Relaxed structures from a DFT study of Se on S's site in free-standing monolayer GaS

They can include metastable forms and reference structures, such as a clean host or a free molecule. Learned potentials proposed many of the starting structures, and made any amorphous part.

A slab (Ga72S71Se, charge +2), relaxed in r2SCAN+rVV10:
144
Lattice="21.4627 0 0 -10.7314 18.5873 0 0 0 21" pbc="T T F"
S 7.156 2.072 8.127
S 10.729 2.066 8.119
S 14.301 2.062 8.139
S 1.793 5.168 8.149
S 5.364 5.163 8.131
S 8.941 5.16 8.142
S 12.519 5.163 8.148
S -3.574 8.272 8.125
S -0.001 8.26 8.131
S 3.574 8.258 8.147
S 14.313 8.272 8.137
S -5.366 11.362 8.12
S -1.792 11.356 8.142
S 8.948 11.369 8.138
S 12.523 11.367 8.12
S -7.154 14.454 8.143
S 3.583 14.468 8.142
S 7.155 14.462 8.118
S 10.731 14.456 8.13
S -1.785 17.566 8.148
S 1.791 17.563 8.123
S 5.364 17.555 8.132
S 0.01 2.073 8.234
S 3.582 2.077 8.168
S 17.887 2.067 8.202
S -1.781 5.174 8.179
S 16.098 5.172 8.168
S 7.155 8.26 8.166
S 10.736 8.267 8.156
S 1.788 11.357 8.166
S 5.37 11.366 8.16
S -3.579 14.458 8.159
S 0.003 14.463 8.167
S -8.94 17.555 8.195
S -5.363 17.562 8.169
S 8.944 17.55 8.182
Ga 3.588 0.015 9.229
Ga 7.165 0.021 9.214
Ga 10.743 0.012 9.208
Ga -1.792 3.12 9.246
Ga 5.386 3.108 9.221
Ga 8.947 3.09 9.208
Ga 12.507 3.09 9.205
Ga 16.07 3.102 9.213
Ga -3.576 6.227 9.215
Ga 0.02 6.213 9.23
Ga 3.587 6.193 9.22
Ga 7.15 6.181 9.208
Ga 10.726 6.194 9.202
Ga 14.298 6.215 9.205
Ga -5.358 9.306 9.206
Ga -1.786 9.289 9.214
Ga 1.78 9.28 9.214
Ga 5.357 9.294 9.205
Ga 8.948 9.31 9.202
Ga 12.531 9.314 9.203
Ga -3.586 12.38 9.208
Ga -0.012 12.389 9.207
Ga 3.579 12.407 9.205
Ga 7.167 12.41 9.205
Ga 10.745 12.394 9.208
Ga 14.312 12.382 9.207
Ga -5.373 15.486 9.213
Ga -1.792 15.504 9.207
Ga 1.801 15.511 9.207
Ga 5.379 15.493 9.212
Ga 8.941 15.462 9.217
Ga 12.517 15.463 9.217
Ga 3.574 18.581 9.212
Ga 7.138 18.568 9.225
Ga 10.729 18.574 9.248
Ga 1.819 3.128 9.252
Ga 10.743 0.011 11.647
Ga 8.951 3.09 11.647
Ga 12.503 3.09 11.645
Ga 7.152 6.182 11.65
Ga 10.726 6.195 11.645
Ga 14.295 6.216 11.647
Ga -5.36 9.309 11.645
Ga 5.36 9.297 11.648
Ga 8.949 9.309 11.646
Ga 12.53 9.313 11.643
Ga -3.586 12.38 11.648
Ga -0.012 12.39 11.65
Ga 3.578 12.408 11.649
Ga 7.165 12.407 11.646
Ga 10.744 12.39 11.646
Ga 14.313 12.378 11.646
Ga 1.8 15.511 11.648
Ga 3.592 0.012 11.672
Ga 7.168 0.021 11.655
Ga 1.847 3.144 11.693
Ga 5.4 3.109 11.658
Ga 16.055 3.103 11.656
Ga 19.642 3.137 11.692
Ga -3.584 6.239 11.656
Ga 0.019 6.218 11.668
Ga 3.594 6.204 11.658
Ga -1.787 9.292 11.653
Ga 1.781 9.284 11.654
Ga 8.935 15.449 11.655
Ga -5.371 15.484 11.656
Ga -1.791 15.503 11.65
Ga 5.376 15.49 11.65
Ga 12.523 15.451 11.658
Ga 10.729 18.54 11.694
Ga 3.571 18.58 11.65
Ga 7.134 18.566 11.667
S 3.619 2.075 12.74
S 7.172 2.072 12.742
S 10.73 2.067 12.734
S 14.287 2.062 12.722
S 17.849 2.066 12.696
S -1.8 5.208 12.723
S 5.374 5.17 12.74
S 8.945 5.161 12.711
S 12.516 5.164 12.701
S 16.088 5.177 12.695
S -3.583 8.285 12.738
S -0.002 8.275 12.747
S 3.581 8.272 12.72
S 7.158 8.264 12.686
S 10.736 8.267 12.691
S 14.31 8.274 12.712
S -5.367 11.361 12.734
S -1.792 11.361 12.718
S 1.788 11.363 12.693
S 5.37 11.366 12.692
S 8.947 11.366 12.713
S 12.523 11.362 12.731
S -7.147 14.44 12.724
S 7.146 14.449 12.744
S 10.73 14.444 12.737
S -3.574 14.454 12.701
S 0.004 14.464 12.689
S 3.579 14.466 12.715
S -8.921 17.522 12.71
S 5.351 17.548 12.739
S 8.922 17.518 12.719
S -5.351 17.554 12.711
S -1.78 17.563 12.713
S 1.787 17.561 12.734
S 1.81 5.203 12.757
Se 0.007 2.073 12.882

A slab (Ga72S71Se, charge +2), relaxed in r2SCAN+rVV10:
144
Lattice="21.4627 0 0 -10.7314 18.5873 0 0 0 21" pbc="T T F"
S -0.001 2.066 8.138
S 3.572 2.059 8.13
S 7.156 2.058 8.121
S 10.731 2.065 8.121
S 14.31 2.073 8.134
S 17.893 2.076 8.133
S -1.794 5.154 8.124
S 8.95 5.165 8.119
S 12.523 5.168 8.1
S 16.097 5.165 8.097
S -3.58 8.255 8.126
S 3.581 8.269 8.143
S 7.159 8.267 8.108
S 10.732 8.261 8.092
S 14.306 8.255 8.104
S -5.364 11.359 8.135
S -1.785 11.364 8.129
S 1.791 11.366 8.107
S 5.365 11.361 8.09
S 8.941 11.354 8.101
S 12.519 11.354 8.122
S 7.153 14.449 8.137
S -7.149 14.462 8.127
S -3.574 14.464 8.112
S -0.002 14.458 8.096
S 3.572 14.451 8.112
S 10.735 14.456 8.141
S -8.941 17.562 8.125
S -5.367 17.557 8.105
S -1.792 17.551 8.103
S 1.783 17.55 8.132
S 1.784 5.152 8.163
S 5.37 5.16 8.154
S -0.001 8.258 8.152
S 5.369 17.556 8.165
S 8.953 17.563 8.16
Ga 0.021 0.01 9.218
Ga 14.293 0.009 9.185
Ga 17.894 0.02 9.198
Ga -1.783 3.1 9.219
Ga 1.789 3.075 9.218
Ga 5.367 3.076 9.188
Ga 8.942 3.099 9.18
Ga 12.513 3.116 9.18
Ga 16.101 3.118 9.189
Ga -0.019 6.185 9.198
Ga 3.577 6.201 9.186
Ga 7.173 6.21 9.18
Ga 10.744 6.206 9.179
Ga 14.311 6.192 9.182
Ga 17.875 6.184 9.19
Ga -1.801 9.3 9.185
Ga 1.79 9.315 9.186
Ga 5.385 9.312 9.182
Ga 8.956 9.292 9.18
Ga 12.516 9.279 9.178
Ga 16.085 9.283 9.18
Ga -3.574 12.407 9.182
Ga 0.009 12.406 9.184
Ga 3.585 12.385 9.185
Ga 7.152 12.367 9.182
Ga 10.724 12.375 9.181
Ga 14.303 12.394 9.179
Ga -8.933 15.5 9.188
Ga -5.355 15.501 9.187
Ga -1.782 15.491 9.184
Ga 1.779 15.474 9.185
Ga 5.354 15.47 9.186
Ga 8.942 15.484 9.187
Ga -7.144 18.578 9.201
Ga -3.577 18.573 9.187
Ga -0.017 18.584 9.183
Ga 14.29 0.008 11.63
Ga 17.891 0.019 11.642
Ga 5.38 3.077 11.63
Ga 8.946 3.099 11.621
Ga 12.51 3.116 11.621
Ga 16.088 3.119 11.629
Ga -0.019 6.189 11.64
Ga 3.584 6.211 11.632
Ga 7.176 6.211 11.623
Ga 10.744 6.206 11.618
Ga 14.308 6.194 11.621
Ga 17.867 6.195 11.628
Ga -1.802 9.303 11.629
Ga 1.791 9.318 11.629
Ga 5.387 9.315 11.621
Ga 8.956 9.291 11.618
Ga 12.515 9.278 11.618
Ga 16.083 9.286 11.621
Ga -3.573 12.407 11.624
Ga 0.009 12.407 11.624
Ga 3.585 12.385 11.623
Ga 7.151 12.364 11.621
Ga 10.724 12.372 11.623
Ga 14.305 12.39 11.622
Ga -8.927 15.488 11.629
Ga -5.353 15.499 11.627
Ga -1.781 15.491 11.624
Ga 1.779 15.474 11.624
Ga 5.352 15.468 11.629
Ga 8.937 15.472 11.632
Ga -7.14 18.576 11.638
Ga -3.575 18.573 11.627
Ga -0.017 18.583 11.624
Ga 1.815 3.09 11.658
Ga 19.653 3.116 11.658
Ga -10.709 18.566 11.658
S 3.606 2.058 12.713
S 7.169 2.058 12.69
S 10.731 2.066 12.682
S 14.297 2.074 12.678
S 17.858 2.075 12.71
S -1.811 5.185 12.718
S 1.799 5.181 12.679
S 5.378 5.164 12.658
S 8.953 5.166 12.681
S 12.52 5.17 12.7
S 16.088 5.17 12.715
S -3.587 8.266 12.686
S -0.001 8.27 12.67
S 3.588 8.279 12.67
S 7.162 8.268 12.693
S 10.732 8.26 12.705
S 14.303 8.257 12.696
S -5.365 11.358 12.668
S -1.785 11.368 12.68
S 1.791 11.37 12.703
S 5.365 11.36 12.715
S 8.941 11.351 12.701
S 12.519 11.35 12.678
S 3.569 14.449 12.699
S 7.147 14.438 12.677
S 10.736 14.446 12.672
S -7.143 14.45 12.685
S -3.571 14.461 12.698
S -0.002 14.458 12.712
S -8.922 17.532 12.718
S -1.789 17.55 12.706
S 1.779 17.549 12.678
S 8.936 17.534 12.683
S -5.356 17.551 12.717
S 5.359 17.551 12.657
Se -0.002 2.066 12.91

A slab (Ga72S71Se, charge +1, net moment 1 μB), relaxed in r2SCAN+rVV10:
144
Lattice="21.4627 0 0 -10.7314 18.5873 0 0 0 21" pbc="T T F"
S 7.157 2.064 8.137
S 10.732 2.065 8.14
S 14.305 2.064 8.134
S 5.368 5.164 8.139
S 8.943 5.161 8.145
S 12.522 5.162 8.14
S 16.095 5.167 8.139
S -3.576 8.266 8.135
S 0.001 8.264 8.145
S 3.577 8.264 8.136
S 7.153 8.261 8.147
S 14.312 8.262 8.14
S -5.364 11.36 8.141
S -1.788 11.357 8.148
S 1.79 11.357 8.148
S 5.366 11.36 8.142
S 8.943 11.362 8.144
S 12.523 11.362 8.143
S -7.15 14.456 8.136
S -3.579 14.459 8.15
S 3.58 14.458 8.145
S 7.152 14.456 8.134
S 10.733 14.455 8.137
S -5.363 17.555 8.145
S -1.789 17.557 8.149
S 1.791 17.557 8.145
S 5.363 17.553 8.146
S 0.004 2.066 8.249
S 3.585 2.066 8.175
S 17.879 2.066 8.191
S -1.79 5.172 8.186
S 1.794 5.169 8.177
S 10.733 8.262 8.153
S 0.001 14.458 8.157
S -8.936 17.55 8.18
S 8.942 17.548 8.185
Ga 7.155 0.004 9.221
Ga 10.733 0.003 9.215
Ga 14.306 0.004 9.22
Ga 5.389 3.107 9.224
Ga 8.944 3.094 9.214
Ga 12.518 3.097 9.213
Ga 16.067 3.111 9.222
Ga 19.654 3.115 9.248
Ga 0.007 6.216 9.234
Ga 3.599 6.211 9.224
Ga 7.155 6.195 9.215
Ga 10.734 6.191 9.21
Ga 14.305 6.2 9.214
Ga 17.864 6.216 9.223
Ga -5.364 9.296 9.213
Ga -1.791 9.293 9.22
Ga 1.793 9.293 9.221
Ga 5.363 9.296 9.213
Ga 8.941 9.297 9.21
Ga 12.527 9.297 9.21
Ga -7.15 12.393 9.213
Ga -3.578 12.391 9.216
Ga 0.001 12.387 9.216
Ga 3.579 12.392 9.215
Ga 7.152 12.393 9.213
Ga 10.734 12.391 9.214
Ga -5.369 15.489 9.221
Ga -1.791 15.493 9.216
Ga 1.794 15.493 9.216
Ga 5.369 15.485 9.22
Ga 8.941 15.459 9.223
Ga 12.525 15.464 9.223
Ga -7.136 18.582 9.234
Ga 7.137 18.574 9.231
Ga 10.737 18.557 9.249
Ga 1.822 3.115 9.251
Ga 7.158 0.004 11.659
Ga 10.733 0.003 11.654
Ga 14.303 0.004 11.658
Ga 1.851 3.133 11.694
Ga 5.402 3.108 11.661
Ga 8.948 3.095 11.652
Ga 12.514 3.097 11.652
Ga 16.053 3.112 11.659
Ga 19.624 3.132 11.694
Ga 0.007 6.221 11.672
Ga 3.606 6.223 11.661
Ga 7.158 6.197 11.654
Ga 10.734 6.191 11.65
Ga 14.302 6.201 11.652
Ga 17.856 6.228 11.66
Ga -5.366 9.3 11.652
Ga -1.792 9.296 11.659
Ga 1.794 9.296 11.659
Ga 5.365 9.299 11.652
Ga 8.941 9.297 11.651
Ga 12.526 9.297 11.65
Ga -7.149 12.39 11.652
Ga -3.578 12.391 11.655
Ga 0.001 12.388 11.655
Ga 3.579 12.393 11.654
Ga 7.151 12.39 11.652
Ga 10.734 12.387 11.653
Ga 8.935 15.447 11.66
Ga -5.366 15.487 11.659
Ga -1.791 15.493 11.656
Ga 1.794 15.493 11.655
Ga 5.367 15.483 11.658
Ga 12.531 15.452 11.66
Ga 10.737 18.522 11.694
Ga -7.132 18.579 11.672
Ga 7.133 18.572 11.671
S 3.622 2.065 12.736
S 7.171 2.065 12.741
S 10.732 2.066 12.727
S 14.29 2.065 12.742
S 17.843 2.065 12.716
S -1.808 5.204 12.723
S 1.812 5.201 12.734
S 5.377 5.169 12.74
S 8.946 5.163 12.72
S 12.519 5.163 12.723
S 16.086 5.172 12.737
S -3.584 8.278 12.742
S 0.001 8.277 12.743
S 3.585 8.276 12.741
S 7.156 8.264 12.718
S 10.733 8.262 12.708
S 14.309 8.264 12.724
S -5.365 11.359 12.727
S -1.789 11.361 12.725
S 1.791 11.362 12.725
S 5.366 11.36 12.725
S 8.943 11.359 12.72
S 12.523 11.358 12.721
S -7.144 14.443 12.742
S 7.145 14.443 12.742
S 10.733 14.444 12.74
S -3.575 14.456 12.724
S 0.002 14.458 12.714
S 3.577 14.456 12.727
S -8.917 17.518 12.731
S -5.352 17.548 12.743
S 5.352 17.547 12.74
S 8.923 17.517 12.723
S -1.785 17.556 12.725
S 1.787 17.555 12.728
Se 0.003 2.066 12.866

A slab (Ga72S71Se, charge +1, net moment 1 μB), relaxed in r2SCAN+rVV10:
144
Lattice="21.4627 0 0 -10.7314 18.5873 0 0 0 21" pbc="T T F"
S 3.575 2.063 8.128
S 7.156 2.061 8.115
S 10.731 2.065 8.118
S 14.309 2.069 8.126
S 17.89 2.071 8.132
S -1.793 5.157 8.132
S 5.37 5.159 8.134
S 8.946 5.163 8.113
S 12.522 5.166 8.109
S 16.096 5.164 8.11
S -3.581 8.259 8.121
S 3.581 8.265 8.137
S 7.158 8.263 8.109
S 10.733 8.26 8.103
S 14.308 8.259 8.107
S -5.365 11.359 8.114
S -1.789 11.363 8.123
S 1.789 11.365 8.117
S 5.365 11.361 8.102
S 8.943 11.356 8.109
S 12.522 11.356 8.116
S -7.149 14.458 8.122
S -3.576 14.46 8.112
S -0.002 14.458 8.107
S 3.574 14.455 8.113
S 7.152 14.453 8.129
S 10.735 14.456 8.138
S -8.942 17.559 8.133
S -5.367 17.556 8.116
S -1.791 17.553 8.113
S 1.786 17.552 8.126
S 5.368 17.557 8.145
S -0.001 2.066 8.15
S 1.787 5.155 8.153
S -0.002 8.259 8.15
S 8.948 17.56 8.15
Ga 0.011 0.002 9.22
Ga 10.723 -0.001 9.187
Ga 14.299 0.005 9.191
Ga 17.888 0.012 9.202
Ga -1.79 3.099 9.221
Ga 1.795 3.084 9.22
Ga 5.372 3.086 9.193
Ga 8.942 3.099 9.185
Ga 12.515 3.107 9.185
Ga 16.096 3.108 9.194
Ga -0.011 6.186 9.201
Ga 3.585 6.195 9.191
Ga 7.167 6.201 9.185
Ga 10.736 6.2 9.183
Ga 14.309 6.197 9.186
Ga 17.876 6.195 9.194
Ga -1.804 9.301 9.19
Ga 1.792 9.308 9.19
Ga 5.382 9.305 9.185
Ga 8.951 9.29 9.183
Ga 12.52 9.286 9.183
Ga 16.088 9.294 9.185
Ga -7.152 12.389 9.185
Ga -3.581 12.399 9.187
Ga 0 12.401 9.189
Ga 3.584 12.392 9.188
Ga 7.154 12.378 9.185
Ga 10.731 12.378 9.185
Ga -8.931 15.491 9.193
Ga -5.359 15.493 9.191
Ga -1.788 15.489 9.189
Ga 1.783 15.482 9.189
Ga 5.358 15.48 9.191
Ga 8.941 15.485 9.192
Ga -7.146 18.585 9.203
Ga -3.577 18.583 9.191
Ga 10.723 -0.001 11.626
Ga 14.296 0.005 11.631
Ga 17.884 0.01 11.642
Ga 5.384 3.087 11.631
Ga 8.945 3.099 11.623
Ga 12.511 3.107 11.624
Ga 16.083 3.109 11.632
Ga -0.011 6.19 11.642
Ga 3.591 6.206 11.633
Ga 7.169 6.203 11.624
Ga 10.736 6.201 11.621
Ga 14.306 6.199 11.624
Ga 17.869 6.206 11.631
Ga -1.805 9.304 11.63
Ga 1.792 9.31 11.631
Ga 5.384 9.308 11.623
Ga 8.951 9.29 11.621
Ga 12.519 9.285 11.621
Ga 16.086 9.297 11.623
Ga -7.151 12.386 11.624
Ga -3.581 12.399 11.626
Ga 0 12.402 11.627
Ga 3.583 12.392 11.626
Ga 7.152 12.375 11.623
Ga 10.731 12.375 11.625
Ga -8.925 15.48 11.632
Ga -5.356 15.491 11.629
Ga -1.787 15.489 11.627
Ga 1.783 15.482 11.627
Ga 5.355 15.478 11.631
Ga 8.935 15.473 11.633
Ga -7.142 18.583 11.64
Ga -3.574 18.583 11.629
Ga 1.822 3.099 11.658
Ga 19.644 3.115 11.658
Ga 10.742 18.557 11.658
S 3.609 2.062 12.719
S 7.168 2.062 12.703
S 10.73 2.066 12.693
S 14.296 2.07 12.694
S 17.856 2.07 12.717
S -1.809 5.187 12.716
S 1.803 5.183 12.693
S 5.378 5.164 12.684
S 8.949 5.164 12.694
S 12.518 5.167 12.699
S 16.088 5.169 12.71
S -3.588 8.271 12.698
S -0.002 8.269 12.677
S 3.588 8.275 12.681
S 7.16 8.264 12.698
S 10.733 8.26 12.702
S 14.305 8.261 12.701
S -5.365 11.359 12.696
S -1.79 11.367 12.694
S 1.789 11.368 12.699
S 5.366 11.36 12.709
S 8.942 11.353 12.699
S 12.522 11.353 12.691
S -7.143 14.446 12.697
S 7.146 14.441 12.69
S 10.735 14.447 12.681
S -3.573 14.458 12.704
S -0.002 14.458 12.708
S 3.571 14.453 12.704
S -8.923 17.531 12.714
S 8.931 17.532 12.698
S -5.357 17.551 12.711
S -1.788 17.552 12.704
S 1.782 17.551 12.692
S 5.359 17.551 12.684
Se -0.001 2.066 12.898

A slab (Ga72S71Se), relaxed in r2SCAN+rVV10:
144
Lattice="21.4627 0 0 -10.7314 18.5873 0 0 0 21" pbc="T T F"
S 3.574 2.066 8.138
S 7.154 2.065 8.118
S 10.731 2.064 8.113
S 14.309 2.065 8.116
S 17.89 2.066 8.136
S -1.787 5.16 8.136
S 1.788 5.159 8.138
S 5.365 5.162 8.12
S 8.943 5.163 8.113
S 12.521 5.163 8.112
S 16.099 5.163 8.119
S -3.576 8.261 8.117
S 0.001 8.257 8.126
S 3.577 8.261 8.117
S 7.154 8.261 8.113
S 10.732 8.261 8.11
S 14.31 8.261 8.112
S -5.364 11.36 8.113
S -1.788 11.358 8.117
S 1.789 11.358 8.117
S 5.365 11.359 8.113
S 8.943 11.36 8.112
S 12.521 11.36 8.113
S -7.153 14.458 8.117
S -3.577 14.458 8.118
S 0 14.457 8.116
S 3.578 14.458 8.117
S 7.154 14.458 8.117
S 10.732 14.458 8.119
S -8.945 17.557 8.138
S -5.369 17.557 8.126
S -1.789 17.555 8.118
S 1.79 17.555 8.117
S 5.369 17.557 8.125
S 8.946 17.557 8.137
S 0.001 2.065 8.166
Ga 3.578 0 9.209
Ga 7.155 0.001 9.195
Ga 10.732 0 9.189
Ga 14.308 0.001 9.193
Ga 17.886 0 9.207
Ga 1.795 3.101 9.226
Ga 5.37 3.099 9.198
Ga 8.944 3.098 9.188
Ga 12.519 3.098 9.187
Ga 16.093 3.099 9.196
Ga 19.669 3.102 9.225
Ga -3.58 6.199 9.197
Ga 0 6.196 9.208
Ga 3.581 6.199 9.198
Ga 7.156 6.196 9.189
Ga 10.732 6.196 9.185
Ga 14.308 6.197 9.188
Ga -5.366 9.295 9.187
Ga -1.789 9.294 9.194
Ga 1.79 9.294 9.194
Ga 5.367 9.295 9.187
Ga 8.944 9.294 9.185
Ga 12.52 9.294 9.185
Ga -7.153 12.391 9.188
Ga -3.577 12.391 9.19
Ga 0 12.392 9.191
Ga 3.578 12.391 9.189
Ga 7.154 12.391 9.187
Ga 10.732 12.39 9.188
Ga -8.941 15.485 9.198
Ga -5.366 15.489 9.195
Ga -1.788 15.489 9.191
Ga 1.789 15.489 9.19
Ga 5.367 15.489 9.193
Ga 8.942 15.485 9.197
Ga 10.732 18.581 9.226
Ga 7.158 0 11.632
Ga 10.732 0 11.627
Ga 14.305 0 11.631
Ga 5.383 3.1 11.635
Ga 8.948 3.099 11.625
Ga 12.515 3.099 11.624
Ga 16.08 3.1 11.633
Ga -3.587 6.21 11.633
Ga 0 6.2 11.645
Ga 3.589 6.21 11.634
Ga 7.158 6.198 11.626
Ga 10.732 6.197 11.622
Ga 14.305 6.198 11.625
Ga -5.368 9.298 11.625
Ga -1.79 9.297 11.631
Ga 1.791 9.297 11.632
Ga 5.369 9.298 11.625
Ga 8.944 9.293 11.622
Ga 12.519 9.293 11.622
Ga -7.152 12.387 11.625
Ga -3.577 12.392 11.627
Ga 0 12.393 11.628
Ga 3.578 12.392 11.627
Ga 7.153 12.387 11.625
Ga 10.732 12.387 11.626
Ga -8.935 15.473 11.634
Ga -5.364 15.486 11.632
Ga -1.787 15.489 11.628
Ga 1.788 15.489 11.628
Ga 5.364 15.487 11.631
Ga 8.936 15.473 11.634
Ga -7.149 18.585 11.645
Ga 7.151 18.585 11.644
Ga 1.823 3.118 11.663
Ga 19.64 3.118 11.662
Ga 10.732 18.547 11.663
S 3.609 2.066 12.72
S 7.168 2.065 12.707
S 10.732 2.065 12.701
S 14.295 2.066 12.706
S 17.854 2.066 12.719
S -1.804 5.191 12.719
S 1.805 5.191 12.718
S 5.374 5.168 12.706
S 8.946 5.164 12.699
S 12.518 5.164 12.698
S 16.09 5.168 12.704
S -3.583 8.273 12.706
S 0 8.27 12.709
S 3.584 8.273 12.707
S 7.157 8.263 12.698
S 10.732 8.261 12.697
S 14.307 8.263 12.698
S -5.365 11.359 12.701
S -1.788 11.362 12.703
S 1.789 11.362 12.703
S 5.366 11.359 12.701
S 8.942 11.356 12.698
S 12.521 11.356 12.699
S -7.147 14.445 12.707
S 7.148 14.445 12.706
S 10.731 14.448 12.705
S -3.574 14.455 12.703
S 0.001 14.457 12.702
S 3.575 14.455 12.702
S -8.927 17.527 12.719
S 8.927 17.527 12.719
S -5.358 17.55 12.71
S -1.785 17.553 12.703
S 1.786 17.553 12.702
S 5.359 17.551 12.708
Se 0 2.066 12.89

A slab (Ga72S71Se), relaxed in r2SCAN+rVV10:
144
Lattice="21.4627 0 0 -10.7314 18.5873 0 0 0 21" pbc="T T F"
S 3.575 2.063 8.137
S 7.155 2.06 8.119
S 10.732 2.06 8.117
S 14.309 2.061 8.119
S 17.889 2.063 8.137
S -1.787 5.158 8.137
S 1.788 5.158 8.137
S 5.365 5.159 8.122
S 8.943 5.159 8.117
S 12.521 5.159 8.117
S 16.098 5.16 8.121
S -3.575 8.258 8.121
S 0.001 8.256 8.129
S 3.576 8.258 8.121
S 7.154 8.257 8.118
S 10.732 8.257 8.115
S 14.31 8.257 8.117
S -5.364 11.355 8.117
S -1.788 11.354 8.123
S 1.789 11.354 8.123
S 5.365 11.355 8.117
S 8.943 11.355 8.115
S 12.521 11.355 8.115
S -7.153 14.453 8.119
S -3.577 14.453 8.12
S 0 14.453 8.121
S 3.578 14.453 8.12
S 7.154 14.453 8.119
S 10.732 14.454 8.12
S -8.945 17.554 8.135
S -5.368 17.552 8.128
S -1.789 17.55 8.121
S 1.79 17.55 8.121
S 5.369 17.552 8.127
S 8.946 17.554 8.134
S 0.001 2.062 8.164
Ga 1.795 3.098 9.223
Ga 5.371 3.096 9.199
Ga 8.944 3.094 9.192
Ga 12.52 3.094 9.191
Ga 16.092 3.096 9.198
Ga 19.669 3.098 9.223
Ga 0 6.194 9.208
Ga 3.581 6.195 9.2
Ga 7.155 6.192 9.193
Ga 10.732 6.192 9.19
Ga 14.308 6.192 9.192
Ga 17.883 6.195 9.199
Ga -5.365 9.291 9.192
Ga -1.789 9.29 9.199
Ga 1.79 9.29 9.199
Ga 5.366 9.291 9.192
Ga 8.944 9.29 9.19
Ga 12.52 9.29 9.189
Ga -3.577 12.388 9.194
Ga 0 12.388 9.196
Ga 3.578 12.388 9.194
Ga 7.154 12.386 9.19
Ga 10.732 12.386 9.19
Ga 14.309 12.386 9.191
Ga -5.365 15.484 9.196
Ga -1.788 15.485 9.195
Ga 1.789 15.485 9.195
Ga 5.366 15.484 9.196
Ga 8.942 15.482 9.196
Ga 12.522 15.482 9.197
Ga -7.155 18.583 9.208
Ga -3.576 18.584 9.197
Ga 0 18.583 9.193
Ga 3.577 18.584 9.196
Ga 7.155 18.583 9.207
Ga 10.732 18.577 9.223
Ga 5.384 3.096 11.635
Ga 8.948 3.095 11.629
Ga 12.516 3.095 11.629
Ga 16.079 3.097 11.635
Ga 0 6.198 11.645
Ga 3.588 6.206 11.636
Ga 7.158 6.194 11.63
Ga 10.732 6.193 11.627
Ga 14.305 6.194 11.63
Ga 17.875 6.206 11.636
Ga -1.79 9.293 11.636
Ga 1.791 9.293 11.636
Ga 5.369 9.293 11.63
Ga 8.945 9.29 11.627
Ga 12.519 9.29 11.627
Ga 16.094 9.293 11.629
Ga -3.577 12.388 11.632
Ga 0 12.389 11.633
Ga 3.578 12.388 11.632
Ga 7.153 12.383 11.628
Ga 10.732 12.383 11.628
Ga 14.31 12.383 11.628
Ga -5.364 15.483 11.634
Ga -1.787 15.485 11.632
Ga 1.788 15.485 11.632
Ga 5.364 15.483 11.633
Ga 8.936 15.472 11.633
Ga 12.528 15.471 11.633
Ga -7.152 18.582 11.645
Ga -3.574 18.584 11.634
Ga 0 18.583 11.631
Ga 3.574 18.584 11.633
Ga 7.152 18.582 11.644
Ga 1.825 3.116 11.66
Ga 19.639 3.116 11.66
Ga 10.732 18.543 11.661
S 3.609 2.063 12.719
S 7.168 2.061 12.71
S 10.732 2.061 12.705
S 14.296 2.061 12.71
S 17.855 2.062 12.718
S -1.804 5.186 12.72
S 1.804 5.186 12.72
S 5.374 5.163 12.708
S 8.946 5.16 12.703
S 12.518 5.16 12.703
S 16.09 5.163 12.708
S -3.583 8.268 12.71
S 0.001 8.265 12.714
S 3.584 8.268 12.711
S 7.157 8.259 12.703
S 10.732 8.257 12.702
S 14.306 8.259 12.703
S -5.366 11.355 12.706
S -1.789 11.358 12.708
S 1.79 11.358 12.708
S 5.367 11.355 12.706
S 8.943 11.353 12.703
S 12.52 11.353 12.702
S -7.148 14.442 12.708
S 7.149 14.442 12.707
S 10.732 14.446 12.704
S -3.575 14.452 12.707
S 0.001 14.454 12.707
S 3.576 14.452 12.707
S -8.928 17.524 12.719
S -5.36 17.547 12.709
S -1.786 17.55 12.706
S 1.787 17.55 12.706
S 5.36 17.547 12.709
S 8.928 17.525 12.719
Se 0.001 2.061 12.885
